Relaxed structures from a DFT study of W on S's site in free-standing monolayer 2H-WS2

They can include metastable forms and reference structures, such as a clean host or a free molecule. Learned potentials proposed many of the starting structures, and made any amorphous part.

A slab (S71W37, charge +2), relaxed in r2SCAN+rVV10:
108
Lattice="19.0199 0 0 -9.5099 16.4717 0 0 0 19" pbc="T T F"
S -0.009 1.824 7.81
S 15.774 1.789 7.914
S -1.571 4.688 7.883
S -7.819 15.512 7.883
S 7.852 15.511 7.913
S 3.145 1.848 8.014
S 12.665 1.843 8.038
S 1.588 4.544 8.014
S 11.076 4.573 8.046
S 14.24 4.579 7.995
S -3.179 7.345 8.003
S 9.495 7.312 8.05
S 12.667 7.322 8.027
S 0.019 7.361 8.005
S 7.914 10.05 8.046
S -4.752 10.067 8.022
S -1.575 10.082 8.025
S 1.601 10.075 8.045
S 11.09 10.053 8.027
S -6.323 12.79 8.003
S -3.151 12.811 8.025
S 0.014 12.819 8.045
S 6.344 12.792 8.038
S 9.501 12.787 7.995
S 4.725 15.539 8.026
S -4.71 15.552 8.006
S -1.569 15.565 8.046
S 6.33 1.842 8.051
S 9.501 1.838 8.059
S 4.747 4.57 8.054
S 7.911 4.573 8.063
S 3.176 7.305 8.051
S 6.332 7.309 8.062
S 4.757 10.054 8.059
S 3.177 12.808 8.053
S 1.586 15.563 8.053
W 17.401 2.789 9.332
W 9.531 16.42 9.332
W 3.182 0.002 9.528
W 15.849 -0.001 9.537
W 0.008 5.499 9.528
W 15.851 5.486 9.532
W -7.928 13.729 9.531
W 6.343 0.003 9.6
W 9.514 0.007 9.619
W 12.689 0.01 9.606
W 1.456 2.67 9.559
W 4.721 2.74 9.606
W 7.912 2.746 9.625
W 11.094 2.751 9.616
W 14.289 2.759 9.56
W 3.148 5.463 9.605
W 6.326 5.482 9.628
W 9.502 5.489 9.62
W 12.678 5.492 9.59
W -1.583 8.24 9.573
W 1.589 8.236 9.6
W 4.75 8.224 9.625
W 7.92 8.229 9.62
W 11.089 8.232 9.601
W 14.262 8.237 9.583
W -3.168 10.982 9.589
W 0.007 10.984 9.603
W 3.179 10.98 9.619
W 6.345 10.977 9.616
W 9.51 10.978 9.589
W 12.68 10.978 9.583
W -4.75 13.725 9.573
W -1.578 13.73 9.604
W 1.595 13.732 9.615
W 4.769 13.729 9.606
W 7.95 13.74 9.559
S -1.545 4.518 11.04
S -7.954 15.62 11.04
S 3.072 1.796 11.127
S 15.96 1.817 11.137
S 1.507 4.508 11.127
S 14.29 4.584 11.126
S -3.162 7.298 11.124
S -0.009 7.305 11.129
S -4.755 10.065 11.15
S -6.355 12.828 11.124
S 9.53 12.828 11.125
S -4.773 15.556 11.129
S 4.78 15.57 11.15
S 7.969 15.657 11.137
W -0.58 1.495 11.189
S 6.309 1.824 11.175
S 9.509 1.835 11.185
S 12.718 1.85 11.156
S 4.723 4.556 11.181
S 7.917 4.573 11.19
S 11.104 4.582 11.174
S 3.149 7.296 11.174
S 6.334 7.314 11.19
S 9.512 7.322 11.18
S 12.686 7.321 11.155
S -1.587 10.059 11.153
S 1.584 10.062 11.172
S 4.759 10.062 11.184
S 7.936 10.07 11.174
S 11.098 10.071 11.155
S -3.177 12.812 11.153
S 0.003 12.812 11.172
S 3.185 12.817 11.177
S 6.376 12.834 11.156
S -1.588 15.557 11.173
S 1.598 15.566 11.178

A slab (S71W37, charge +2, net moment 2 μB), relaxed in r2SCAN+rVV10:
108
Lattice="19.0199 0 0 -9.5099 16.4717 0 0 0 19" pbc="T T F"
S -0.007 1.825 7.75
S 15.786 1.803 7.84
S -1.578 4.659 7.831
S -7.848 15.521 7.832
S 7.869 15.514 7.839
S 3.157 1.85 7.913
S 1.596 4.553 7.913
S 14.246 4.577 7.927
S -3.178 7.334 7.939
S 0.012 7.347 7.931
S -1.582 10.076 7.949
S -6.332 12.797 7.939
S -3.159 12.808 7.949
S 9.503 12.793 7.928
S 4.716 15.533 7.918
S -4.725 15.553 7.931
S 6.337 1.839 7.96
S 9.504 1.838 7.972
S 12.671 1.849 7.951
S 4.756 4.575 7.963
S 7.92 4.578 7.976
S 11.085 4.577 7.968
S 3.176 7.312 7.961
S 6.34 7.314 7.976
S 9.503 7.316 7.974
S 12.672 7.323 7.96
S -4.757 10.064 7.955
S 1.595 10.069 7.959
S 4.758 10.055 7.972
S 7.922 10.056 7.969
S 11.093 10.058 7.961
S 0.004 12.813 7.959
S 3.17 12.803 7.959
S 6.351 12.793 7.951
S -1.577 15.563 7.959
S 1.579 15.56 7.959
W 17.428 2.75 9.294
W 9.509 16.462 9.293
W 1.486 2.687 9.446
W 6.327 16.464 9.433
W 3.167 0.011 9.453
W 6.34 0.005 9.516
W 9.511 0.004 9.529
W 12.686 0.007 9.509
W 4.728 2.742 9.514
W 7.915 2.747 9.537
W 11.097 2.749 9.532
W 14.291 2.753 9.484
W 0.007 5.48 9.453
W 3.153 5.467 9.514
W 6.333 5.486 9.539
W 9.507 5.489 9.54
W 12.682 5.489 9.521
W 15.855 5.475 9.471
W -4.755 8.233 9.518
W -1.583 8.237 9.502
W 1.59 8.233 9.516
W 4.752 8.225 9.537
W 7.923 8.233 9.54
W 11.092 8.234 9.531
W -6.341 10.982 9.518
W -3.17 10.981 9.517
W 0.004 10.98 9.521
W 3.174 10.979 9.529
W 6.345 10.98 9.532
W 9.51 10.983 9.521
W -4.752 13.727 9.502
W -1.583 13.73 9.521
W 1.589 13.728 9.523
W 4.765 13.727 9.509
W 7.945 13.743 9.483
W 11.084 13.738 9.472
S 3.074 1.817 11.033
S 15.977 1.789 11.049
S -1.536 4.504 10.982
S 1.526 4.497 11.034
S -7.962 15.637 10.982
S 4.772 15.566 11.05
S 7.952 15.685 11.047
S 6.313 1.827 11.087
S 9.509 1.831 11.097
S 12.716 1.84 11.07
S 4.728 4.559 11.088
S 7.918 4.573 11.105
S 11.105 4.576 11.097
S 14.291 4.57 11.058
S -3.156 7.294 11.059
S -0.004 7.293 11.05
S 3.154 7.297 11.087
S 6.335 7.315 11.105
S 9.511 7.321 11.104
S 12.687 7.319 11.088
S -4.755 10.066 11.082
S -1.584 10.06 11.079
S 1.585 10.059 11.087
S 4.755 10.064 11.097
S 7.93 10.073 11.097
S 11.097 10.072 11.088
S -6.356 12.836 11.059
S -3.174 12.814 11.079
S 0.001 12.811 11.085
S 3.182 12.819 11.084
S 6.367 12.837 11.07
S 9.518 12.835 11.059
S -4.779 15.567 11.05
S -1.59 15.559 11.087
S 1.598 15.563 11.084
W -0.541 1.514 11.25

A slab (S71W37, net moment 2 μB), relaxed in r2SCAN+rVV10:
108
Lattice="19.0199 0 0 -9.5099 16.4717 0 0 0 19" pbc="T T F"
S 0.015 1.821 7.751
S 15.789 1.786 7.811
S 1.603 4.606 7.846
S -1.579 4.651 7.811
S 7.907 15.525 7.845
S 3.189 1.817 7.87
S 6.341 1.832 7.934
S 9.507 1.833 7.943
S 12.669 1.834 7.921
S 4.769 4.573 7.913
S 7.933 4.572 7.942
S 11.098 4.573 7.942
S 14.265 4.574 7.909
S -3.18 7.329 7.919
S 3.183 7.331 7.906
S 6.35 7.317 7.932
S 9.517 7.315 7.944
S 12.682 7.318 7.941
S 0.005 7.367 7.883
S -4.759 10.067 7.941
S -1.593 10.08 7.925
S 1.585 10.08 7.917
S 4.758 10.063 7.923
S 7.931 10.057 7.931
S 11.101 10.06 7.94
S -6.341 12.808 7.932
S -3.173 12.812 7.937
S -0.008 12.816 7.93
S 3.158 12.804 7.917
S 6.336 12.794 7.906
S 9.518 12.799 7.911
S -7.904 15.545 7.869
S 4.718 15.529 7.884
S -4.744 15.55 7.92
S -1.587 15.559 7.938
S 1.57 15.557 7.927
W -1.573 2.739 9.273
W -0.02 0.035 9.377
W 3.159 0.005 9.45
W 1.542 2.744 9.378
W 0.019 5.508 9.405
W 6.336 16.445 9.406
W 6.333 0.002 9.495
W 9.507 0 9.501
W 4.734 2.745 9.474
W 7.92 2.744 9.506
W 11.101 2.742 9.502
W 14.29 2.732 9.454
W -3.148 5.477 9.452
W 3.17 5.49 9.453
W 6.34 5.487 9.493
W 9.515 5.487 9.508
W 12.693 5.482 9.496
W -4.75 8.232 9.5
W -1.582 8.238 9.472
W 1.59 8.242 9.466
W 4.757 8.234 9.485
W 7.928 8.233 9.5
W 11.1 8.232 9.507
W -6.342 10.985 9.504
W -3.172 10.983 9.499
W -0.001 10.983 9.488
W 3.171 10.98 9.484
W 6.342 10.979 9.485
W 9.512 10.981 9.492
W -7.936 13.742 9.471
W -4.761 13.73 9.494
W -1.589 13.729 9.5
W 1.583 13.726 9.489
W 4.752 13.718 9.467
W 7.926 13.725 9.452
W 3.17 16.468 9.474
S 3.074 1.833 11.004
S 12.717 1.824 11.039
S 15.974 1.791 10.96
S -1.493 4.492 10.957
S 1.549 4.534 10.979
S 4.733 4.571 11.037
S 14.304 4.553 11.03
S -3.147 7.293 11.038
S 0.008 7.306 11.01
S 3.161 7.308 11.032
S 1.587 10.061 11.044
S 4.755 10.065 11.048
S 3.175 12.812 11.044
S 6.348 12.824 11.031
S 9.503 12.83 11.035
S -7.976 15.634 11.002
S -4.781 15.57 11.042
S 4.773 15.556 11.012
S 7.945 15.607 10.979
S 6.31 1.835 11.055
S 9.512 1.829 11.066
S 7.92 4.575 11.066
S 11.11 4.57 11.065
S 6.335 7.318 11.056
S 9.512 7.319 11.068
S 12.692 7.31 11.064
S -4.753 10.064 11.064
S -1.581 10.058 11.05
S 7.924 10.071 11.055
S 11.093 10.07 11.064
S -6.359 12.833 11.053
S -3.177 12.815 11.062
S 0.001 12.81 11.056
S -1.592 15.56 11.062
S 1.594 15.557 11.052
W -0.221 1.959 11.249

A slab (S71W37), relaxed in r2SCAN+rVV10:
108
Lattice="19.0199 0 0 -9.5099 16.4717 0 0 0 19" pbc="T T F"
S -0.153 1.747 7.606
S 1.601 4.805 7.666
S -1.647 4.577 7.827
S 3.322 1.734 7.876
S 15.809 1.831 7.893
S 14.229 4.58 7.943
S -3.201 7.344 7.945
S -0.025 7.388 7.89
S 4.713 15.538 7.941
S 7.838 15.503 7.855
S 6.376 1.821 8.005
S 9.523 1.827 7.994
S 12.668 1.829 7.966
S 4.799 4.552 7.953
S 7.938 4.58 7.997
S 11.087 4.583 7.992
S 3.198 7.331 7.951
S 6.351 7.327 7.996
S 9.512 7.333 8.008
S 12.664 7.337 7.994
S -4.776 10.089 8.007
S -1.603 10.09 7.976
S 1.584 10.076 7.969
S 4.757 10.06 7.991
S 7.932 10.073 8.007
S 11.094 10.085 8.018
S -6.363 12.838 8.029
S -3.176 12.816 8.013
S -0.008 12.811 7.993
S 3.157 12.799 7.981
S 6.324 12.788 7.972
S 9.534 12.826 7.992
S -4.728 15.544 8.022
S 1.574 15.548 7.986
S -7.859 15.583 7.983
S -1.577 15.551 8.007
W 1.497 2.768 8.898
W 18.958 0.052 9.36
W -1.529 2.705 9.369
W 3.164 5.436 9.446
W -0.044 5.48 9.352
W 12.679 -0.001 9.53
W 15.836 0.002 9.456
W 14.278 2.746 9.499
W 6.338 5.49 9.548
W 12.681 5.494 9.542
W 15.845 5.478 9.466
W -1.595 8.233 9.502
W 1.575 8.218 9.494
W 4.751 8.227 9.548
W 14.26 8.24 9.547
W -0.003 10.972 9.544
W 3.165 10.971 9.546
W 4.746 13.725 9.528
W 7.917 13.738 9.504
W 3.251 0.03 9.615
W 4.773 2.743 9.551
W 7.951 2.747 9.559
W 11.109 2.747 9.55
W 9.514 5.498 9.564
W 7.926 8.242 9.569
W 11.093 8.247 9.573
W -6.35 11.001 9.585
W -3.175 10.98 9.564
W 6.333 10.981 9.557
W 9.508 11.004 9.571
W -4.751 13.729 9.584
W -1.579 13.721 9.571
W 1.584 13.719 9.552
W -7.948 13.786 9.568
W -3.148 16.464 9.58
W 0.012 16.47 9.562
S 1.46 4.294 10.794
W 1.083 1.763 10.962
S 15.958 1.833 11.004
S -1.536 4.497 10.954
S -0.007 7.24 11.009
S 3.131 7.244 11.049
S 7.937 15.633 10.995
S 6.377 1.848 11.119
S 9.536 1.832 11.121
S 12.72 1.832 11.092
S 4.715 4.576 11.079
S 7.923 4.581 11.12
S 11.111 4.576 11.116
S 14.299 4.566 11.068
S -3.152 7.284 11.068
S 6.327 7.316 11.119
S 9.51 7.325 11.133
S 12.69 7.317 11.118
S -1.58 10.034 11.1
S 1.578 10.026 11.091
S -4.755 10.061 11.129
S 4.742 10.054 11.115
S 7.918 10.08 11.129
S 11.086 10.081 11.141
S -3.161 12.799 11.137
S 0.01 12.793 11.12
S 3.175 12.806 11.106
S 6.341 12.837 11.094
S -6.371 12.851 11.14
S 9.482 12.861 11.112
S -1.56 15.552 11.137
S 1.605 15.554 11.112
S 4.777 15.573 11.068
S -7.984 15.738 11.133
S -4.711 15.526 11.156
S 3.44 1.715 11.394

A slab (S71W37, net moment 4 μB), relaxed in r2SCAN+rVV10:
108
Lattice="19.0199 0 0 -9.5099 16.4717 0 0 0 19" pbc="T T F"
S 0 1.83 7.693
S 3.228 1.8 7.709
S 1.588 4.641 7.709
S 6.356 1.831 7.799
S 9.514 1.831 7.817
S 12.675 1.832 7.808
S 15.832 1.829 7.753
S -1.596 4.567 7.762
S 4.77 4.584 7.782
S 7.934 4.577 7.815
S 11.097 4.577 7.821
S 14.262 4.577 7.808
S -3.175 7.318 7.811
S -0.008 7.34 7.789
S 3.179 7.334 7.798
S 6.346 7.327 7.815
S 9.514 7.323 7.826
S 12.68 7.321 7.826
S -4.759 10.064 7.826
S -1.591 10.069 7.817
S 1.583 10.071 7.811
S 4.758 10.069 7.816
S 7.927 10.067 7.821
S 11.095 10.065 7.826
S -6.345 12.808 7.812
S -3.171 12.805 7.817
S -0.003 12.81 7.816
S 3.165 12.808 7.811
S 6.339 12.806 7.808
S 9.51 12.807 7.808
S -4.742 15.54 7.79
S 4.74 15.548 7.793
S 7.914 15.541 7.752
S -7.938 15.551 7.762
S -1.582 15.553 7.811
S 1.579 15.555 7.812
W 1.615 2.764 9.198
W 3.161 0.007 9.315
W 15.859 0.005 9.329
W 18.982 0.044 9.287
W 4.75 2.748 9.336
W 17.456 2.69 9.288
W 0.002 5.479 9.315
W 3.17 5.486 9.335
W 6.336 0.001 9.363
W 9.509 -0.001 9.377
W 12.68 0 9.367
W 7.925 2.745 9.375
W 11.099 2.744 9.38
W 14.278 2.739 9.358
W -3.161 5.477 9.359
W 6.341 5.491 9.368
W 9.512 5.49 9.385
W 12.684 5.487 9.382
W -4.752 8.231 9.386
W -1.587 8.23 9.37
W 1.584 8.232 9.362
W 4.755 8.236 9.375
W 7.926 8.238 9.385
W 11.097 8.237 9.39
W -6.343 10.986 9.386
W -3.172 10.98 9.384
W -0.002 10.979 9.378
W 3.169 10.98 9.377
W 6.341 10.985 9.38
W 9.509 10.986 9.382
W -7.932 13.74 9.359
W -4.761 13.727 9.37
W -1.588 13.726 9.378
W 1.584 13.726 9.376
W 4.754 13.726 9.367
W 7.926 13.74 9.358
S 3.083 1.832 10.865
S 6.316 1.833 10.921
S 9.509 1.829 10.941
S 12.699 1.827 10.932
S 15.915 1.815 10.895
S -1.538 4.493 10.882
S 1.544 4.501 10.864
S 4.741 4.568 10.91
S 7.919 4.573 10.939
S 11.1 4.571 10.946
S 14.284 4.563 10.931
S -3.157 7.298 10.936
S 0.002 7.291 10.91
S 3.161 7.299 10.92
S 6.335 7.316 10.939
S 9.509 7.32 10.95
S 12.685 7.316 10.949
S -4.756 10.066 10.948
S -1.584 10.057 10.94
S 1.584 10.056 10.936
S 4.753 10.066 10.94
S 7.924 10.072 10.946
S 11.093 10.073 10.949
S -6.353 12.833 10.936
S -3.177 12.816 10.941
S -0.001 12.811 10.94
S 3.173 12.814 10.936
S 6.346 12.829 10.931
S 9.508 12.834 10.93
S -7.974 15.638 10.882
S -4.78 15.573 10.91
S -1.594 15.561 10.936
S 1.589 15.558 10.937
S 4.772 15.567 10.914
S 7.944 15.619 10.895
W 0.273 1.98 11.307

A slab (S71W37, charge +1, net moment 1 μB), relaxed in r2SCAN+rVV10:
108
Lattice="19.0199 0 0 -9.5099 16.4717 0 0 0 19" pbc="T T F"
S -0.003 1.828 7.76
S 15.779 1.802 7.846
S -1.572 4.662 7.846
S -7.843 15.523 7.846
S 7.865 15.508 7.845
S 3.156 1.846 7.938
S 1.592 4.555 7.938
S 14.25 4.579 7.945
S 0.014 7.351 7.948
S 9.506 12.796 7.945
S 4.712 15.531 7.934
S -4.721 15.553 7.948
S 6.334 1.84 7.983
S 9.503 1.838 7.991
S 12.668 1.845 7.968
S 4.755 4.575 7.983
S 7.919 4.576 7.998
S 11.085 4.577 7.988
S -3.177 7.336 7.956
S 3.176 7.309 7.983
S 6.339 7.314 7.997
S 9.504 7.316 7.994
S 12.673 7.322 7.979
S -4.755 10.065 7.975
S -1.581 10.075 7.971
S 1.594 10.07 7.98
S 4.759 10.055 7.991
S 7.922 10.055 7.987
S 11.093 10.059 7.979
S -6.33 12.797 7.956
S -3.16 12.809 7.971
S 0.005 12.813 7.98
S 3.168 12.801 7.977
S 6.347 12.792 7.968
S -1.577 15.561 7.98
S 1.575 15.559 7.977
W 17.422 2.744 9.299
W 9.503 16.46 9.298
W 6.331 16.466 9.44
W 3.176 0.013 9.471
W 6.34 0.003 9.535
W 9.511 0.004 9.549
W 12.683 0.006 9.524
W 1.481 2.684 9.477
W 4.726 2.744 9.534
W 11.097 2.748 9.55
W 14.292 2.749 9.497
W -3.161 5.478 9.485
W 0.014 5.489 9.471
W 3.155 5.465 9.534
W 12.684 5.488 9.537
W -4.753 8.234 9.536
W -1.582 8.235 9.52
W 1.589 8.233 9.535
W 11.094 8.234 9.549
W -6.341 10.983 9.535
W -3.169 10.981 9.536
W 0.004 10.981 9.541
W 3.174 10.979 9.548
W 6.344 10.98 9.55
W 9.51 10.985 9.537
W -7.931 13.739 9.485
W -4.754 13.729 9.52
W -1.582 13.729 9.541
W 1.59 13.729 9.542
W 4.762 13.725 9.524
W 7.943 13.747 9.497
W 7.915 2.746 9.557
W 6.332 5.485 9.559
W 9.507 5.49 9.559
W 4.751 8.226 9.557
W 7.923 8.233 9.559
S 15.979 1.792 11.049
S -1.532 4.497 10.989
S -7.966 15.642 10.989
S 7.957 15.686 11.049
S 3.076 1.815 11.057
S 6.31 1.827 11.105
S 9.51 1.831 11.115
S 12.718 1.838 11.085
S 1.525 4.501 11.058
S 4.729 4.56 11.109
S 7.918 4.572 11.123
S 11.106 4.576 11.113
S 14.296 4.568 11.071
S -3.156 7.292 11.075
S -0.002 7.297 11.07
S 3.153 7.295 11.105
S 6.334 7.316 11.123
S 9.513 7.322 11.121
S 12.689 7.317 11.104
S -4.754 10.066 11.099
S -1.585 10.057 11.096
S 1.585 10.06 11.106
S 4.757 10.065 11.115
S 7.931 10.075 11.113
S 11.096 10.075 11.104
S -6.357 12.837 11.075
S -3.177 12.815 11.096
S 0.003 12.812 11.104
S 3.182 12.818 11.102
S 6.366 12.84 11.085
S 9.519 12.841 11.071
S -4.776 15.566 11.07
S -1.59 15.558 11.106
S 1.597 15.563 11.102
S 4.777 15.569 11.059
W -0.498 1.54 11.24

A slab (S71W37, charge +1, net moment 3 μB), relaxed in r2SCAN+rVV10:
108
Lattice="19.0199 0 0 -9.5099 16.4717 0 0 0 19" pbc="T T F"
S -0.003 1.829 7.741
S 3.165 1.848 7.848
S 15.8 1.814 7.82
S -1.58 4.645 7.789
S 1.599 4.561 7.849
S -7.857 15.523 7.788
S 7.886 15.525 7.822
S 6.338 1.838 7.895
S 9.503 1.835 7.906
S 12.664 1.839 7.89
S 4.757 4.577 7.898
S 7.92 4.577 7.91
S 11.084 4.578 7.903
S 14.25 4.579 7.873
S -3.177 7.333 7.879
S 0.012 7.344 7.871
S 3.176 7.315 7.898
S 6.339 7.317 7.911
S 9.503 7.318 7.909
S 12.673 7.323 7.896
S -4.754 10.064 7.892
S -1.58 10.073 7.888
S 1.595 10.071 7.899
S 4.758 10.059 7.91
S 7.921 10.058 7.906
S 11.093 10.059 7.897
S -6.33 12.795 7.877
S -3.158 12.808 7.886
S 0.008 12.813 7.898
S 3.174 12.808 7.903
S 6.345 12.797 7.897
S 9.504 12.798 7.875
S 4.733 15.544 7.878
S -4.724 15.552 7.867
S -1.575 15.56 7.896
S 1.583 15.559 7.901
W -1.583 2.769 9.292
W -9.483 16.465 9.29
W 3.169 0 9.396
W 15.847 0.002 9.403
W 1.52 2.707 9.38
W 4.733 2.741 9.448
W 14.263 2.752 9.433
W -3.16 5.484 9.42
W -0.001 5.483 9.4
W 3.157 5.472 9.45
W -1.582 8.237 9.442
W -7.922 13.734 9.418
W -4.749 13.725 9.439
W 7.935 13.73 9.439
W 6.342 0.003 9.45
W 9.511 0.003 9.466
W 12.683 0.007 9.456
W 7.916 2.746 9.47
W 11.092 2.748 9.467
W 6.333 5.487 9.472
W 9.506 5.49 9.473
W 12.679 5.492 9.455
W -4.754 8.234 9.455
W 1.59 8.234 9.454
W 4.752 8.228 9.473
W 7.923 8.233 9.475
W 11.093 8.235 9.465
W -6.339 10.98 9.454
W -3.167 10.981 9.453
W 0.004 10.981 9.459
W 3.175 10.98 9.469
W 6.343 10.979 9.471
W 9.511 10.981 9.458
W -1.582 13.728 9.457
W 1.59 13.728 9.464
W 4.764 13.728 9.459
S -7.933 15.609 10.945
S 3.083 1.816 10.967
S 6.315 1.827 11.02
S 9.506 1.831 11.031
S 12.696 1.838 11.016
S 15.933 1.829 10.975
S -1.542 4.534 10.953
S 1.531 4.504 10.969
S 4.733 4.561 11.022
S 7.918 4.572 11.036
S 11.1 4.578 11.029
S 14.281 4.577 10.999
S -3.159 7.304 11.002
S -0.001 7.298 10.993
S 3.156 7.299 11.023
S 6.335 7.315 11.038
S 9.511 7.321 11.036
S 12.685 7.32 11.022
S -4.752 10.066 11.017
S -1.583 10.059 11.016
S 1.584 10.06 11.024
S 4.755 10.062 11.035
S 7.931 10.07 11.032
S 11.098 10.071 11.023
S -6.345 12.828 11
S -3.173 12.814 11.014
S 0.001 12.811 11.023
S 3.179 12.816 11.027
S 6.358 12.826 11.02
S 9.524 12.827 11.001
S -4.771 15.564 10.99
S -1.589 15.557 11.022
S 1.592 15.562 11.025
S 4.773 15.57 11.003
S 7.962 15.648 10.984
W -0.488 1.53 11.259

A slab (S71W37, charge +2, net moment 2 μB), relaxed in HSE06:
108
Lattice="18.9535 0 0 -9.4768 16.4142 0 0 0 19" pbc="T T F"
S -0.006 1.82 7.744
S 15.733 1.8 7.829
S -1.576 4.638 7.818
S -7.827 15.466 7.817
S 7.845 15.46 7.828
S 3.148 1.845 7.888
S 6.315 1.833 7.938
S 12.629 1.844 7.934
S 1.593 4.538 7.889
S 4.741 4.561 7.941
S 11.047 4.562 7.949
S 14.196 4.562 7.913
S -3.168 7.307 7.921
S 0.011 7.321 7.912
S 3.166 7.287 7.938
S 12.627 7.297 7.942
S -4.741 10.029 7.936
S -1.577 10.04 7.929
S 1.589 10.034 7.937
S 7.895 10.021 7.949
S 11.054 10.023 7.942
S 9.47 12.749 7.912
S -6.312 12.752 7.921
S -3.149 12.764 7.929
S 0.004 12.769 7.938
S 3.161 12.76 7.939
S 6.332 12.75 7.933
S -4.71 15.499 7.911
S -1.571 15.509 7.938
S 1.575 15.507 7.939
S 4.703 15.482 7.901
S 9.472 1.832 7.951
S 7.894 4.562 7.955
S 6.319 7.29 7.955
S 9.471 7.291 7.954
S 4.743 10.022 7.951
W 17.367 2.74 9.284
W 9.477 16.405 9.283
W 3.15 0.009 9.429
W 1.494 2.686 9.413
W 0.003 5.459 9.429
W 6.306 16.407 9.415
W 6.318 0.006 9.489
W 9.478 0.005 9.503
W 12.643 0.008 9.486
W 4.712 2.733 9.487
W 7.888 2.738 9.511
W 11.058 2.74 9.508
W 14.239 2.747 9.465
W 3.143 5.45 9.487
W 6.312 5.468 9.512
W 9.474 5.471 9.516
W 12.637 5.471 9.499
W 15.799 5.456 9.453
W -4.739 8.205 9.495
W -1.578 8.208 9.478
W 1.585 8.204 9.489
W 4.735 8.197 9.511
W 7.895 8.204 9.515
W 11.053 8.205 9.508
W -6.32 10.943 9.495
W -3.158 10.943 9.492
W 0.004 10.942 9.495
W 3.164 10.941 9.503
W 6.322 10.942 9.508
W 9.477 10.944 9.498
W -4.736 13.679 9.477
W -1.578 13.682 9.495
W 1.584 13.681 9.497
W 4.749 13.681 9.486
W 7.919 13.693 9.464
W 11.045 13.69 9.453
S 3.066 1.811 11.001
S 12.668 1.833 11.043
S 15.913 1.78 11.031
S -1.53 4.492 10.964
S 1.522 4.485 11.001
S 14.238 4.558 11.035
S -3.146 7.272 11.032
S -0.002 7.268 11.02
S -1.578 10.025 11.049
S -6.332 12.789 11.032
S -3.163 12.77 11.049
S 6.343 12.789 11.043
S 9.486 12.787 11.035
S -4.763 15.514 11.02
S 4.754 15.511 11.025
S -7.932 15.58 10.963
S 7.919 15.626 11.03
S 6.291 1.821 11.056
S 9.475 1.825 11.067
S 4.714 4.545 11.056
S 7.89 4.557 11.074
S 11.063 4.56 11.068
S 3.143 7.273 11.056
S 6.312 7.29 11.074
S 9.477 7.295 11.075
S 12.642 7.294 11.06
S -4.737 10.032 11.053
S 1.579 10.025 11.055
S 4.738 10.028 11.066
S 7.902 10.036 11.068
S 11.059 10.036 11.06
S 0.001 12.767 11.054
S 3.17 12.773 11.054
S -1.585 15.505 11.055
S 1.591 15.508 11.054
W -0.571 1.492 11.256

A slab (S71W37, net moment 2 μB), relaxed in HSE06:
108
Lattice="18.9535 0 0 -9.4768 16.4142 0 0 0 19" pbc="T T F"
S 0.013 1.816 7.744
S 15.736 1.785 7.805
S -1.576 4.63 7.803
S 1.597 4.591 7.833
S 7.878 15.471 7.834
S 3.178 1.812 7.858
S 6.319 1.828 7.921
S 9.474 1.828 7.93
S 12.626 1.83 7.91
S 4.752 4.558 7.902
S 7.905 4.557 7.93
S 11.059 4.559 7.931
S 14.214 4.559 7.901
S -3.169 7.301 7.908
S 0.003 7.339 7.872
S 3.171 7.305 7.895
S 6.327 7.293 7.92
S 9.484 7.291 7.933
S 12.637 7.293 7.93
S -4.743 10.032 7.929
S -1.588 10.044 7.912
S 1.579 10.045 7.904
S 4.742 10.029 7.911
S 7.904 10.023 7.92
S 11.061 10.025 7.929
S -6.321 12.764 7.92
S -3.163 12.768 7.923
S -0.008 12.772 7.916
S 3.147 12.76 7.904
S 6.315 12.751 7.895
S 9.484 12.755 7.901
S -7.877 15.492 7.857
S -4.727 15.496 7.906
S -1.582 15.506 7.924
S 1.565 15.504 7.913
S 4.702 15.478 7.873
W -1.568 2.73 9.267
W -0.021 0.035 9.359
W 3.149 0.006 9.432
W 1.538 2.736 9.358
W 14.239 2.726 9.442
W -3.139 5.457 9.44
W 0.017 5.487 9.389
W 3.158 5.469 9.437
W 1.583 8.213 9.449
W 4.735 13.672 9.45
W 7.899 13.679 9.437
W 6.314 16.391 9.39
W 6.311 0.003 9.477
W 9.474 0.001 9.483
W 4.717 2.737 9.457
W 7.892 2.736 9.488
W 11.062 2.733 9.485
W 6.317 5.469 9.477
W 9.481 5.469 9.492
W 12.647 5.465 9.481
W -4.734 8.204 9.484
W -1.578 8.21 9.456
W 4.739 8.206 9.469
W 7.9 8.205 9.484
W 11.061 8.204 9.491
W -6.32 10.947 9.487
W -3.161 10.945 9.482
W -0.002 10.945 9.47
W 3.159 10.943 9.466
W 6.319 10.942 9.469
W 9.478 10.944 9.476
W -7.909 13.696 9.456
W -4.745 13.683 9.476
W -1.584 13.681 9.481
W 1.577 13.679 9.47
W 3.159 16.411 9.457
S 15.914 1.786 10.944
S -1.49 4.478 10.941
S 3.065 1.826 10.981
S 6.289 1.828 11.032
S 9.478 1.823 11.044
S 12.67 1.818 11.02
S 1.54 4.519 10.959
S 14.251 4.539 11.013
S 4.717 4.556 11.017
S 7.892 4.559 11.044
S 11.069 4.554 11.045
S -3.137 7.27 11.018
S 0.007 7.28 10.989
S 3.149 7.283 11.01
S 6.312 7.294 11.035
S 9.478 7.295 11.048
S 12.647 7.287 11.044
S -4.737 10.031 11.042
S -1.576 10.024 11.028
S 1.58 10.026 11.021
S 4.737 10.031 11.026
S 7.896 10.036 11.035
S 11.054 10.036 11.044
S -6.336 12.789 11.031
S -3.166 12.771 11.038
S 0.001 12.766 11.032
S 3.164 12.768 11.022
S 6.324 12.78 11.011
S 9.469 12.786 11.016
S -4.763 15.517 11.019
S -1.587 15.506 11.039
S 1.588 15.503 11.029
S 4.756 15.503 10.99
S -7.946 15.581 10.981
S 7.914 15.554 10.958
W -0.202 1.944 11.256
